Relaxed surfaces of NdRhO3 (Pnma)

Miller indices refer to the conventional cell with roughly a = 5.8 Å, b = 7.8 Å, c = 5.4 Å. A slab's termination, or an adsorbate's site, needn't be the most stable one. Unless it was free, the lattice is the bulk crystal's, which may come from another functional.

A (121) slab (16 Nd, 48 O and 16 Rh atoms), relaxed in r2SCAN:
80
Lattice="7.9211 0 0 -0.6465 11.0928 0 0 0 26.1949" pbc="T T F"
O 3.971 1.806 7.931
O -0.05 3.607 7.923
O 4.031 7.286 8.009
O -0.309 9.141 7.98
O 2.042 5.346 8.36
Nd 2.041 2.861 8.688
Nd 5.882 2.89 8.808
Rh 4.338 0.141 8.99
O 6.339 0.562 8.967
Rh 0.162 5.292 8.993
Rh 3.896 5.603 9.039
Nd 2.083 8.226 8.999
Rh -0.273 10.82 8.986
Nd 5.99 8 9.105
O 1.736 10.506 9.155
O 5.985 5.412 9.441
O 0.238 7.146 9.934
O 4.284 9.424 9.99
O 0.822 1.52 10.113
O 3.648 3.786 10.114
O 3.287 6.69 10.563
O 0.57 4.425 10.713
O -0.563 9.891 10.719
O 4.038 0.901 10.77
O 6.249 2.73 11.093
Nd 6.207 0.172 11.441
Nd 2.034 0.059 11.583
Rh 0.309 2.669 11.714
Rh 4.274 2.676 11.704
O 5.942 7.602 11.661
Rh 0.019 8.187 11.676
Rh 3.976 8.231 11.66
O 1.991 8.837 11.663
Nd 6.481 5.323 11.821
Nd 2.368 5.159 12.053
O 2.284 2.62 12.318
O 4.531 4.423 12.734
O 0.607 6.562 12.816
O 0.01 0.964 12.855
O 4.536 9.763 12.889
O 4.921 1.557 13.34
O 7.668 3.851 13.305
O 3.677 7.052 13.379
O -0.247 9.191 13.461
O 2 10.993 13.877
Nd 1.916 8.455 14.142
Nd 5.724 8.29 14.374
O 2.293 4.777 14.532
Rh 0.308 5.383 14.535
Rh 4.265 5.426 14.519
O 6.263 6.011 14.534
Rh 0.01 10.938 14.491
Rh 3.975 10.945 14.48
Nd 2.896 2.461 14.612
Nd 6.645 2.349 14.754
O 5.956 10.884 15.101
O 0.893 1.62 15.425
O 4.846 3.723 15.476
O 3.714 9.188 15.482
O 0.996 6.923 15.632
O 4.109 1.001 16.082
O 0.636 9.828 16.08
O 0 4.189 16.205
O 4.046 6.467 16.261
O 6.22 8.201 16.753
O 2.548 3.108 17.04
Nd 6.215 5.614 17.089
O 6.513 1.959 17.228
Rh 0.593 2.38 17.205
Rh 4.557 2.793 17.209
Nd 2.2 5.388 17.196
Rh 0.388 8.01 17.155
Rh 4.122 8.321 17.202
Nd 6.323 10.723 17.387
Nd 2.243 10.752 17.507
O 2.241 8.267 17.834
O 4.593 4.473 18.215
O 0.253 6.327 18.185
O 0.96 0.715 18.264
O 4.334 10.007 18.272

A (201) slab (16 Nd, 48 O and 16 Rh atoms), relaxed in r2SCAN:
80
Lattice="7.7926 0 0 0 12.2139 0 0 0 25.7599" pbc="T T F"
O 2.251 1.979 7.419
Rh 3.412 0.832 8.168
Nd 1.939 6.775 8.34
O 3.944 11.284 8.399
O 0.255 4.846 8.523
O 3.494 4.807 8.57
O 1.976 9.084 8.633
Nd 5.863 3.726 8.729
O 0.32 11.408 8.973
Rh 3.858 9.512 9.15
Rh 0.106 9.455 9.24
Nd 1.795 3.25 9.34
O 4.116 7.448 9.281
O 7.549 7.406 9.253
O 4.378 1.86 9.479
O 7.29 2.115 9.522
O 5.881 9.873 9.607
Nd 6.119 12.172 9.809
O 5.813 5.206 10.326
Rh 0 5.718 10.385
Rh 3.837 5.709 10.38
O 1.92 6.293 10.546
Nd 1.954 11.489 10.6
O 1.924 1.564 11.016
Nd 5.846 8.063 11.054
O 3.448 9.431 11.116
O 0.419 9.373 11.178
O 3.434 3.923 11.315
Rh 3.902 1.925 11.482
Rh 7.746 1.985 11.535
O 0.32 3.985 11.451
O 4.365 12.086 11.635
O 7.403 12.099 11.747
O 5.818 2.434 11.98
O 4.293 6.648 12.204
O 7.388 6.65 12.24
Nd 1.958 7.943 12.219
Nd 5.846 4.674 12.645
O 5.859 9.713 12.816
Rh 3.914 10.42 12.846
Rh 0.017 10.391 12.914
O 1.962 11.098 12.943
Nd 1.95 3.923 13.115
Nd 5.854 0.654 13.541
O 3.491 1.947 13.52
O 0.397 1.95 13.556
O 1.921 6.163 13.78
O 3.506 8.712 14.013
O 0.469 8.725 14.125
Rh 3.85 6.612 14.225
O 4.217 4.612 14.309
Rh 0.006 6.672 14.278
O 7.33 4.674 14.445
O 4.315 11.438 14.582
O 7.345 11.38 14.644
Nd 1.95 0.534 14.706
O 5.82 7.033 14.744
O 5.816 2.305 15.214
Nd 5.85 9.322 15.16
Rh 3.896 2.879 15.375
Rh 7.734 2.888 15.38
O 1.917 3.391 15.434
Nd 2.223 8.639 15.95
O 3.393 6.483 16.238
O 1.984 10.938 16.153
O 0.482 6.737 16.281
Nd 5.692 5.347 16.42
O 0.22 1.149 16.479
O 3.653 1.191 16.507
Rh 4.002 11.356 16.52
Rh 7.754 11.299 16.61
O 4.216 9.403 16.787
Nd 1.967 4.871 17.031
O 5.872 11.727 17.127
O 4.151 3.751 17.237
O 7.391 3.791 17.19
Nd 5.835 1.822 17.42
O 0.048 9.527 17.361
Rh 7.309 7.765 17.592
O 6.147 6.618 18.341

A (031) slab (20 Nd, 60 O and 20 Rh atoms), relaxed in r2SCAN:
100
Lattice="5.8252 0 0 0 17.8893 0 0 0 27.2107" pbc="T T F"
O 2.079 16.977 8.064
Rh 0.375 17.645 8.25
Nd 0.518 3.549 8.445
O 2.691 2.745 8.487
O 0.164 11.846 8.521
O 1.001 8.161 8.594
Nd 2.413 12.335 8.619
O 4.276 7.784 8.691
O 1.707 5.417 8.965
Rh 5.734 6.624 9.038
Rh 3.007 15.578 9.044
O 4.617 16.822 9.037
O 1.212 14.479 9.066
O 5.639 1.388 9.194
O 3.043 10.284 9.321
O 4.681 4.83 9.39
Nd 5.406 9.783 9.461
O 3.984 13.849 9.499
Nd 3.282 0.878 9.607
Rh 2.9 4.131 10.028
Rh 5.805 13.115 10.099
Nd 2.572 7.625 10.191
O 1.082 3.366 10.806
Nd 0.361 16.275 10.828
O 0.322 6.832 10.931
O 1.749 12.349 10.912
O 2.702 15.796 11.039
Rh 5.779 1.672 11.236
O 4.01 2.721 11.156
O 4.678 11.759 11.208
O 1.721 0.553 11.309
O 1.148 9.602 11.289
Rh 2.937 10.661 11.283
O 3.105 5.587 11.459
O 4.088 8.972 11.53
O 4.673 17.883 11.728
Nd 5.328 4.866 11.845
O 5.595 14.334 11.753
Nd 3.336 13.732 12.03
Rh 0.019 8.242 12.33
Rh 2.89 17.177 12.488
Nd 2.428 2.672 12.928
Nd 0.421 11.602 13.003
O 0.148 1.995 13.231
O 1.737 7.532 13.216
O 2.706 11.006 13.329
O 1.116 16.44 13.311
O 4.654 6.904 13.426
Rh 2.885 5.852 13.455
O 1.127 4.712 13.582
O 4.04 15.853 13.629
O 1.742 13.661 13.785
Rh 5.797 14.713 13.755
O 4.028 4.125 13.9
O 5.619 9.559 13.882
O 3.06 0.681 13.979
O 4.649 13.033 13.995
Nd 3.333 8.964 14.208
Nd 5.341 0.004 14.283
Rh 5.802 3.388 14.723
Rh 2.931 12.323 14.881
Nd 0.424 6.833 15.181
Nd 2.415 15.699 15.366
O 1.76 2.683 15.482
O 2.682 6.231 15.457
O 1.175 11.593 15.681
O 0.193 14.979 15.752
O 4.634 2.123 15.901
Rh 0.025 9.904 15.928
O 4.061 10.963 15.921
Rh 2.866 1.004 15.974
O 1.765 8.806 16.003
O 1.098 17.844 16.055
O 5.614 4.769 16.171
O 4.661 8.216 16.299
O 3.234 13.734 16.28
Nd 3.274 4.291 16.383
O 3.995 17.199 16.405
Nd 5.484 12.941 17.019
Rh 2.892 7.45 17.112
Rh 5.812 16.435 17.183
Nd 0.37 1.798 17.604
O 1.072 6.717 17.711
Nd 2.493 10.782 17.749
O 1.769 15.735 17.821
O 0.13 10.281 17.89
O 2.727 1.287 18.017
O 4.125 6.087 18.145
O 1.704 3.744 18.174
Rh 0.095 4.987 18.167
Rh 2.821 13.941 18.173
O 4.62 15.148 18.246
O 1.364 12.781 18.52
Nd 5.326 8.23 18.591
O 3.914 12.405 18.616
O 3.076 8.719 18.689
O 5.604 17.821 18.724
Nd 3.43 17.016 18.766
Rh 3.287 2.921 18.961
O 4.992 3.588 19.147

A (103) slab (28 Nd, 84 O and 28 Rh atoms), relaxed in r2SCAN:
140
Lattice="7.7926 0 0 0 18.2812 0 0 0 27.5018" pbc="T T F"
Nd 5.844 13.807 8.084
O 3.96 8.575 8.198
O 7.729 8.575 8.198
O 5.844 10.633 8.193
O 1.948 1.654 8.296
Nd 1.948 4.265 8.379
O 0.371 5.892 8.516
O 3.525 5.892 8.516
Rh 4.004 10.416 8.698
Rh 7.685 10.416 8.698
O 4.299 15.49 8.721
O 7.39 15.49 8.721
Nd 5.844 7.234 8.846
Rh 0.104 1.523 8.95
Rh 3.793 1.523 8.95
O 1.948 10.33 9.034
Nd 1.948 7.77 9.247
O 4.333 12.578 9.199
O 7.356 12.578 9.199
O 5.844 1.331 9.396
Nd 5.844 17.225 9.426
Nd 1.948 16.379 9.562
O 1.948 14.115 9.706
O 5.844 4.971 9.835
O 0.412 3.335 9.937
O 3.485 3.335 9.937
O 0.348 18.104 9.989
O 3.549 18.104 9.989
Rh 0.018 14.214 10.326
Rh 3.878 14.214 10.326
Rh 3.902 5.268 10.412
Rh 7.787 5.268 10.412
O 4.171 10.198 10.645
O 7.518 10.198 10.645
O 1.948 5.719 10.816
O 4.403 7.218 10.784
O 7.286 7.218 10.784
O 5.844 14.256 10.904
Nd 5.844 11.807 10.982
Nd 5.844 2.925 11.142
Nd 1.948 11.154 11.23
Nd 1.948 1.917 11.276
O 1.948 8.724 11.433
O 0.473 15.841 11.551
O 3.423 15.841 11.551
O 5.844 17.361 11.645
O 0.433 12.889 11.836
O 3.463 12.889 11.836
Rh 3.921 8.75 11.996
Rh 7.767 8.75 11.996
Rh 0.03 17.782 12.004
Rh 3.866 17.782 12.004
O 4.265 1.568 12.389
O 7.424 1.568 12.389
O 4.324 4.615 12.364
O 7.365 4.615 12.364
O 1.948 18.191 12.492
Nd 5.844 6.409 12.649
O 5.844 8.819 12.627
Nd 1.948 14.568 12.896
Nd 5.844 15.404 12.958
O 1.948 3.262 13.126
Nd 1.948 5.633 13.162
O 0.383 10.329 13.285
O 3.513 10.329 13.285
O 5.844 12.008 13.269
O 0.367 7.369 13.533
O 3.529 7.369 13.533
Rh 0 3.152 13.751
Rh 3.896 3.152 13.751
Rh 0 12.293 13.751
Rh 3.896 12.293 13.751
O 4.264 17.216 13.969
O 7.425 17.216 13.969
O 1.948 12.577 14.233
O 4.28 14.256 14.217
O 7.409 14.256 14.217
Nd 5.844 0.672 14.34
O 5.844 3.042 14.375
Nd 1.948 9.181 14.543
Nd 5.844 10.017 14.606
O 1.948 15.766 14.875
Nd 1.948 18.176 14.852
O 5.844 6.394 15.01
O 0.428 1.689 15.138
O 3.468 1.689 15.138
O 0.369 4.736 15.112
O 3.528 4.736 15.112
Rh 3.927 6.804 15.498
Rh 7.762 6.804 15.498
Rh 0.025 15.835 15.505
Rh 3.871 15.835 15.505
O 4.33 11.697 15.665
O 7.359 11.697 15.665
O 1.948 7.224 15.857
O 4.37 8.744 15.951
O 7.319 8.744 15.951
O 5.844 15.861 16.069
Nd 5.844 4.387 16.226
Nd 5.844 13.431 16.272
Nd 1.948 3.379 16.36
Nd 1.948 12.778 16.52
O 1.948 10.33 16.598
O 5.844 0.585 16.686
O 0.507 17.367 16.718
O 3.39 17.367 16.718
O 0.275 14.387 16.857
O 3.621 14.387 16.857
Rh 0.005 1.036 17.09
Rh 3.891 1.036 17.09
Rh 3.914 10.371 17.176
Rh 7.775 10.371 17.176
O 4.244 6.481 17.513
O 7.445 6.481 17.513
O 4.308 2.969 17.565
O 7.381 2.969 17.565
O 1.948 1.333 17.667
O 5.844 10.471 17.795
Nd 5.844 8.207 17.94
O 1.948 4.973 18.105
Nd 1.948 7.36 18.076
O 0.437 12.007 18.303
O 3.459 12.007 18.303
Nd 5.844 16.815 18.255
O 5.844 14.255 18.467
Rh 4 4.781 18.552
Rh 7.689 4.781 18.552
Nd 1.948 17.351 18.656
O 0.403 9.095 18.781
O 3.494 9.095 18.781
Rh 0.107 14.169 18.804
Rh 3.789 14.169 18.804
O 4.268 0.412 18.986
O 7.421 0.412 18.986
Nd 5.844 2.039 19.122
O 5.844 4.65 19.206
O 1.948 13.953 19.309
O 0.063 16.01 19.304
O 3.833 16.01 19.304
Nd 1.948 10.778 19.418

A (031) slab (20 Nd, 60 O and 20 Rh atoms), relaxed in r2SCAN with the first 34 atoms held:
100
Lattice="5.8252 0 0 0 17.8893 0 0 0 26.6832" pbc="T T F"
Rh 2.913 0.979 11.267
O 1.768 8.846 11.334
Rh 0 9.923 11.267
O 1.145 17.791 11.334
O 5.631 4.767 11.598
O 4.68 8.228 11.633
O 3.106 13.712 11.598
O 4.057 17.172 11.633
Nd 3.354 4.125 11.909
Nd 5.383 13.07 11.909
Rh 2.913 7.508 12.436
Rh 0 16.452 12.436
Nd 0.442 1.945 12.964
Nd 2.471 10.89 12.964
O 1.145 6.787 13.24
O 1.768 15.732 13.24
O 2.719 1.303 13.274
O 0.194 10.248 13.274
O 4.057 6.169 13.539
O 4.68 15.113 13.539
Rh 0 5.092 13.605
Rh 2.913 14.036 13.605
O 1.768 4.015 13.672
O 1.145 12.959 13.672
O 3.106 8.88 13.936
O 5.631 17.825 13.936
O 4.68 3.396 13.971
O 4.057 12.341 13.971
Nd 5.383 8.238 14.247
Nd 3.354 17.183 14.247
Rh 2.913 2.676 14.774
Rh 0 11.621 14.774
Nd 2.471 6.058 15.302
Nd 0.442 15.003 15.302
O 2.128 7.32 7.902
O 0.785 16.264 7.902
Rh 0.473 8.077 8.166
Rh 2.44 17.021 8.166
O 0.173 2.098 8.494
Nd 2.361 2.867 8.489
O 2.739 11.043 8.494
Nd 0.552 11.812 8.489
Rh 3.07 5.978 8.893
O 4.674 7.237 8.907
Rh 5.667 14.923 8.893
O 4.063 16.181 8.907
O 1.211 4.822 9.001
O 1.701 13.766 9.001
O 3.069 0.729 9.208
O 5.668 9.674 9.208
O 4.016 4.204 9.435
O 4.722 13.149 9.435
Nd 5.402 0.175 9.591
Nd 3.336 9.119 9.591
Rh 5.807 3.44 10.042
Rh 2.931 12.385 10.042
Nd 0.416 6.694 10.703
Nd 2.497 15.639 10.703
O 1.78 2.675 10.831
O 1.133 11.62 10.831
O 2.72 6.168 10.948
O 0.193 15.113 10.948
O 4.695 2.043 11.152
O 4.043 10.988 11.152
O 1.159 1.946 15.556
O 0.219 5.356 15.63
O 1.754 10.891 15.556
O 2.694 14.301 15.63
Rh 0.035 0.264 15.919
O 4.047 1.319 15.851
Rh 2.878 9.209 15.919
O 4.69 10.264 15.851
O 1.144 8.112 15.998
O 1.769 17.057 15.998
O 3.223 4.072 16.197
O 5.515 13.016 16.197
O 4.054 7.53 16.321
O 4.683 16.475 16.321
Nd 5.494 3.314 16.854
Nd 3.244 12.259 16.854
Rh 0.009 6.767 17.146
Rh 2.904 15.712 17.146
Nd 2.514 1.191 17.688
Nd 0.399 10.136 17.688
O 1.812 6.115 17.78
O 1.101 15.06 17.78
O 0.164 0.714 17.867
O 2.749 9.659 17.867
Rh 2.895 4.369 18.096
Rh 0.018 13.314 18.096
O 4.582 5.57 18.191
O 4.156 14.515 18.191
O 1.394 3.238 18.341
O 1.519 12.183 18.341
O 3.959 2.819 18.521
O 4.779 11.764 18.521
Nd 3.374 7.629 18.636
Nd 5.364 16.573 18.636
O 5.627 8.12 18.662
O 3.111 17.064 18.662

A (112) slab (20 Nd, 60 O and 20 Rh atoms), relaxed in r2SCAN with the first 35 atoms held:
100
Lattice="9.7292 0 0 -2.7538 10.765 0 0 0 26.6705" pbc="T T F"
O 6.972 2.251 11.364
Nd 4.784 9.352 11.376
Rh 3.121 3.331 11.894
O 1.013 6.776 11.857
Rh 1.744 8.713 11.894
O 2.474 10.651 11.931
O -0.731 4.411 12.425
Nd -1.296 8.074 12.413
Nd -0.448 2.078 12.766
O 3.478 5.178 12.776
O -1.734 10.569 12.771
O 3.42 8.127 12.903
O 7.918 0.142 13.057
Rh 6.241 1.309 13.057
O 4.565 2.475 13.058
Rh 4.865 6.691 13.057
O 6.309 5.255 13.212
Nd 3.202 0.539 13.349
O 1.734 2.813 13.343
O 6.251 8.204 13.339
Nd 1.296 5.308 13.702
O 0.731 8.971 13.69
O 7.255 2.731 14.184
Rh 7.985 4.669 14.221
Rh 6.608 10.051 14.221
O -1.013 6.607 14.258
Nd 4.946 4.03 14.739
O 5.511 0.366 14.751
O -0.009 1.134 15.102
O 4.507 6.524 15.098
Nd 3.04 8.799 15.092
O -0.067 4.083 15.229
Rh 1.377 2.647 15.384
O 1.676 6.862 15.383
Rh 0 8.029 15.384
O -0.433 1.851 7.922
Nd -1.386 5.579 7.982
O -1.782 7.899 8.01
O 3.755 2.306 8.243
O 3.075 4.803 8.306
O 1.982 10.227 8.307
Nd 6.682 10.306 8.268
O 5.214 8.192 8.367
O 6.442 2.724 8.624
Rh 4.778 3.908 8.571
Rh 3.628 9.177 8.6
O 1.834 0.087 8.774
O 6.241 5.534 8.793
Nd 0.369 8.715 8.806
Nd 1.61 2.645 8.973
O 0.569 6.288 8.991
O 7.411 0.118 9.454
Rh 8.077 2.058 9.537
Rh 6.584 7.414 9.518
O -0.993 4.024 9.595
Nd 5.023 1.156 9.794
O 2.563 8.329 10.079
Nd 2.99 6.016 10.219
O 6.964 9.275 10.434
O 4.477 3.943 10.514
O 0.027 1.502 10.559
Rh -0.027 5.399 10.749
O 8.019 6.54 10.721
Rh 1.381 0.021 10.755
O 1.624 4.175 10.772
O 0.053 9.323 10.941
O 2.821 1.496 10.983
Nd 6.694 4.543 11.031
O 5.15 6.921 10.991
O -1.671 9.207 15.417
O 2.823 1.216 15.566
Nd 6.63 7.313 15.646
O 2.756 4.165 15.715
O 5.27 9.487 15.669
O 6.916 4.986 15.916
Nd 7.48 1.23 15.959
O 1.022 9.45 16.523
Rh 4.531 0.667 16.587
Rh 3.131 6.04 16.62
O 5.201 2.613 16.652
O -0.589 7.096 17.084
Nd -1.153 10.673 17.227
Nd -0.282 4.816 17.351
O 3.398 7.924 17.364
O 0.899 2.445 17.502
O 3.488 10.758 17.487
O 7.961 3.061 17.602
Rh 6.315 4.201 17.662
O 4.549 5.112 17.741
Rh 4.889 9.238 17.809
Nd 3.173 3.21 17.864
O 1.782 5.609 18.132
O 6.363 10.554 18.123
O 3.453 0.966 18.25
Nd 1.275 7.982 18.278
Rh 8.936 1.644 18.437
Rh 7.651 7.594 18.445
O 7.45 5.563 18.529
O 5.885 7.907 18.696
O -0.796 8.95 18.859

A (210) slab (16 Nd, 48 O and 16 Rh atoms), relaxed in r2SCAN:
80
Lattice="5.3676 0 0 0 16.6382 0 0 0 26.433" pbc="T T F"
O 1.877 5.818 8.08
O 0.861 13.624 8.145
O 2.929 15.548 8.053
O 4.936 7.414 8.192
Rh 2.933 0.814 8.311
O 4.287 2.012 8.654
Nd 2.72 7.947 8.73
O 3.611 10.182 8.81
Nd 5.321 15.565 8.874
Rh 0.182 5.918 9.125
Nd 2.825 4.086 9.23
Rh 2.502 13.957 9.197
Nd 5.248 11.705 9.325
O 1.35 0.873 9.405
O 1.099 9.684 9.637
O 0.678 3.915 9.921
O 2.028 12.244 10.134
O 3.785 5.793 10.345
O 4.331 13.962 10.338
Rh 5.313 2.053 10.355
Rh 2.698 10.402 10.578
O 1.707 14.93 10.739
O 0.994 6.636 10.783
O 4.715 0.088 10.883
O 3.281 8.464 10.955
O 3.63 2.872 11.236
Nd 2.5 0.388 11.52
O 4.468 11.184 11.488
Nd 0.165 8.728 11.581
Rh 2.728 6.714 11.846
Rh 5.347 14.987 11.868
Nd 5.272 4.738 12.051
O 0.988 2.234 12.164
Nd 2.841 12.994 12.201
O 1.714 10.641 12.429
O 2.139 4.95 12.701
O 0.603 13.303 12.832
Rh 2.712 3.042 13.111
O 4.396 6.712 13.088
O 3.691 15.033 13.112
O 1.713 7.726 13.345
Rh 0.028 11.395 13.322
O 1.007 16.042 13.321
O 3.287 1.134 13.601
O 4.823 9.488 13.732
O 4.398 3.797 14.004
Nd 0.157 1.444 14.232
O 3.672 12.204 14.269
Nd 2.588 9.7 14.382
Rh 0.044 7.724 14.587
Rh 2.663 16.089 14.565
O 1.784 3.254 14.945
Nd 2.849 5.71 14.852
Nd 5.184 14.05 14.913
O 0.946 11.565 15.197
O 0.597 5.973 15.478
O 2.031 14.349 15.55
O 3.678 7.801 15.65
O 4.391 16.146 15.693
Rh 0.014 4.035 15.855
O 1.647 0.475 16.095
O 1.101 8.644 16.088
Rh 2.629 12.384 16.078
O 4.711 2.194 16.299
O 3.362 10.523 16.512
O 3.783 4.753 16.796
O 4.034 13.564 17.028
Nd 2.564 2.733 17.108
Rh 5.186 0.481 17.236
Nd 0.142 10.351 17.203
Rh 2.866 8.519 17.308
O 0.927 4.256 17.623
Nd 2.637 15.51 17.559
Nd 0.036 6.49 17.703
O 1.603 12.425 17.779
Rh 0.249 13.624 18.122
O 2.252 7.023 18.241
O 3.544 0.814 18.288
O 4.561 8.619 18.353
O 0.245 15.528 18.38

A (201) slab (16 Nd, 48 O and 16 Rh atoms), relaxed in r2SCAN with the first 32 atoms held:
80
Lattice="7.7926 0 0 0 12.2139 0 0 0 25.5413" pbc="T T F"
O 0.409 9.47 11.177
O 3.487 9.47 11.177
O 1.948 1.52 11.259
Nd 5.844 8.142 11.257
O 0.409 3.967 11.505
O 3.487 3.967 11.505
Rh 0 1.94 11.707
Rh 3.896 1.94 11.707
O 4.306 12.126 11.909
O 7.383 12.126 11.909
O 5.844 2.359 12.155
O 4.306 6.623 12.237
O 7.383 6.623 12.237
Nd 1.948 7.951 12.158
Nd 5.844 4.624 12.661
O 5.844 9.801 12.88
Rh 0 10.406 12.987
Rh 3.896 10.406 12.987
O 1.948 11.01 13.095
Nd 1.948 3.973 13.313
O 0.409 1.974 13.737
O 3.487 1.974 13.737
Nd 5.844 0.646 13.817
O 1.948 6.238 13.819
O 0.409 8.685 14.065
O 3.487 8.685 14.065
Rh 0 6.657 14.267
Rh 3.896 6.657 14.267
O 4.306 4.63 14.469
O 7.383 4.63 14.469
Nd 1.948 0.455 14.718
O 5.844 7.077 14.715
O 5.844 1.162 7.809
O 1.948 1.358 7.779
Rh 0.101 1.006 8.085
Rh 3.795 1.006 8.085
Nd 1.948 6.703 8.367
O 0.342 4.738 8.586
O 3.555 4.738 8.586
Nd 5.844 3.559 8.662
O 1.948 9.019 8.66
O 0.215 11.46 9.13
O 3.681 11.46 9.13
Rh 0.045 9.411 9.207
Rh 3.851 9.411 9.207
O 4.133 7.381 9.289
O 7.556 7.381 9.289
Nd 1.948 3.27 9.585
O 5.844 9.831 9.613
O 4.287 2.066 9.719
O 7.402 2.066 9.719
Nd 5.844 12.115 10.048
O 5.844 5.072 10.333
Rh 0 5.671 10.414
Rh 3.896 5.671 10.414
O 1.948 6.239 10.563
Nd 1.948 11.469 10.725
O 4.274 11.4 14.726
O 7.415 11.4 14.726
O 5.844 2.36 15.385
Nd 5.844 9.296 15.385
Rh 3.915 2.912 15.551
Rh 7.774 2.912 15.551
O 1.948 3.444 15.608
Nd 1.948 8.61 15.985
Nd 5.844 5.324 16.331
O 0.414 6.59 16.291
O 3.482 6.59 16.291
O 1.948 10.969 16.294
O 0.212 1.21 16.657
O 3.684 1.21 16.657
Rh 3.945 11.351 16.661
Rh 7.744 11.351 16.661
O 4.057 9.417 16.881
O 7.632 9.417 16.881
Nd 1.948 5.057 17.081
O 5.844 11.713 17.182
O 4.288 3.83 17.359
O 7.401 3.83 17.359
Nd 5.844 1.853 17.582

A (100) slab (8 Nd, 24 O and 8 Rh atoms), relaxed in r2SCAN:
40
Lattice="5.3676 0 0 0 7.7926 0 0 0 26.5471" pbc="T T F"
O 1.819 4.053 7.91
O 1.819 7.636 7.91
Nd 2.75 1.948 8.484
O 4.955 5.844 8.678
Rh 0.17 3.974 8.971
Rh 0.17 7.715 8.971
O 0.615 1.948 9.15
Nd 2.662 5.844 9.143
O 3.685 0.414 10.064
O 3.685 3.482 10.064
O 0.891 4.231 10.789
O 0.891 7.458 10.789
Nd 5.147 1.948 11.392
O 3.181 5.844 11.494
Rh 2.625 0.001 11.779
Rh 2.625 3.895 11.779
O 2.05 1.948 12.001
Nd 0.019 5.844 12.286
O 4.281 0.403 12.987
O 4.281 3.493 12.987
O 1.597 4.299 13.56
O 1.597 7.39 13.56
Nd 2.703 1.948 14.261
O 4.734 5.844 14.546
Rh 5.309 3.897 14.768
Rh 5.309 7.792 14.768
O 0.497 1.948 15.053
Nd 2.463 5.844 15.155
O 3.575 0.335 15.758
O 3.575 3.562 15.758
O 1.002 4.311 16.483
O 1.002 7.378 16.483
Nd 5.346 1.948 17.405
O 3.298 5.844 17.397
Rh 2.854 0.078 17.576
Rh 2.854 3.818 17.576
O 2.272 1.948 17.869
Nd 0.067 5.844 18.064
O 4.502 0.157 18.637
O 4.502 3.74 18.637

A (113) slab (28 Nd, 84 O and 28 Rh atoms), relaxed in r2SCAN with the first 53 atoms held:
140
Lattice="9.7292 0 0 0.7339 14.9909 0 0 0 27.4077" pbc="T T F"
Rh 9.729 3.844 11.617
Rh 5.232 11.339 11.617
O 6.972 0.681 11.761
Nd 6.69 3.038 11.786
O 8.053 4.996 11.799
O 6.966 7.71 11.94
Nd 2.192 10.628 12.03
O 5.962 13.248 11.955
O 5.222 5.286 12.133
O 9.797 7.719 12.382
Rh 3.121 1.666 12.453
Rh 8.352 9.161 12.453
O 6.908 10.604 12.523
O 1.753 13.036 12.772
Nd 4.784 7.695 12.875
O 1.013 5.075 12.95
O 9.739 10.612 12.965
Nd 9.281 0.293 13.119
O 8.999 2.65 13.144
O 8.652 13.326 13.106
Rh 1.744 6.983 13.288
Rh 6.975 14.478 13.288
O 4.218 11.316 13.432
O 4.565 0.64 13.469
Nd 3.936 13.673 13.457
O 3.478 3.354 13.61
O 2.474 8.891 13.625
Nd 8.433 6.271 13.701
O 1.734 0.93 13.804
O 6.309 3.362 14.053
Rh 4.865 4.805 14.123
Rh 10.096 12.3 14.123
O 3.42 6.247 14.193
O 7.995 8.68 14.442
Nd 1.296 3.338 14.545
O 7.255 0.718 14.621
O 6.251 6.256 14.636
O 5.164 8.97 14.777
Nd 6.527 10.928 14.79
O 6.245 13.285 14.815
Rh 7.985 2.627 14.958
Rh 3.488 10.122 14.958
O 0.731 6.959 15.102
Nd 10.177 9.317 15.127
O 1.811 11.275 15.14
O 8.716 4.535 15.296
O 0.724 13.989 15.281
Nd 4.946 1.915 15.371
O 8.71 11.564 15.474
O 3.555 13.997 15.723
Rh 1.377 0.449 15.794
Rh 6.608 7.944 15.794
O 9.662 1.891 15.864
O 1.424 11.478 7.649
O 8.493 11.058 7.994
O 5.215 12.839 8.035
O 0.885 3.582 8.139
Rh 6.803 11.793 8.146
O 9.041 0.783 8.269
Nd 10.027 13.495 8.282
O 4.412 9.2 8.507
Nd 3.513 11.294 8.512
O 3.74 4.133 8.657
Rh 2.104 4.957 8.714
O 3.609 1.329 8.819
Nd 8.49 4.392 8.844
O 2.354 6.915 8.766
O 2.477 14.062 8.904
Rh 10.023 10.55 8.989
O 6.186 1.329 9.225
Nd 1.321 1.483 9.341
Rh 4.851 2.759 9.276
O 7.988 6.691 9.347
O 7.999 13.826 9.549
Nd 6.472 8.802 9.624
O 6.348 4.214 9.7
Nd 5.389 14.464 9.742
O 5.1 6.953 9.83
Rh 3.465 8.149 9.915
O 6.341 11.175 9.943
Rh 7.931 0.692 9.961
O 1.881 9.519 9.966
Nd 0.39 7.553 10.139
O 0.663 5.149 10.154
O 8.692 2.657 10.31
O 0.727 12.101 10.343
O 8.721 9.555 10.408
O 3.57 12.123 10.684
O 9.675 0.048 10.829
Rh 6.611 6 10.772
Rh 2.087 13.571 10.798
O 4.4 2.644 11.192
Nd 8.231 12.078 11.19
O 4.486 9.426 11.255
O 3.549 14.942 11.345
O 1.688 2.711 11.381
Nd 3.048 4.694 11.513
O 2.706 7.025 11.5
O 4.631 4.276 16.127
Nd 8.136 13.964 16.198
O 2.581 8.929 16.323
O 4.502 11.296 16.269
O 2.788 1.898 16.358
Nd 3.085 6.648 16.431
O 1.771 4.611 16.488
Rh 9.808 5.742 16.628
Rh 5.212 13.242 16.614
O 8.106 6.86 16.681
O 7.154 2.685 16.859
O 5.214 0.091 16.976
O 5.313 7.104 17.035
O 6.971 9.644 16.997
Nd 6.715 5.009 17.139
Nd 2.131 12.524 17.099
Rh 8.366 11.162 17.432
Rh 3.253 3.614 17.512
O 9.745 9.625 17.49
O 6.792 12.402 17.626
O 9.596 12.721 17.835
O 1.685 14.989 17.813
Nd 9.467 2.408 18.02
O 1.052 7.01 18.02
Nd 3.292 0.53 18.248
Rh 1.897 9.055 18.168
O 9.227 4.672 18.29
Nd 4.911 10.611 18.429
O 4.161 13.16 18.357
O 4.653 2.496 18.454
O 3.635 5.447 18.5
Nd 8.086 8.112 18.535
O 2.601 10.82 18.547
Rh 6.479 1.882 18.605
Rh 9.648 14.497 18.722
O 1.862 2.918 18.918
Rh 5.091 7.272 18.96
O 3.549 8.497 19.028
O 6.784 6.225 19.108
O 7.927 0.953 19.337
Nd 1.564 5.179 19.301
O 6.123 8.844 19.538
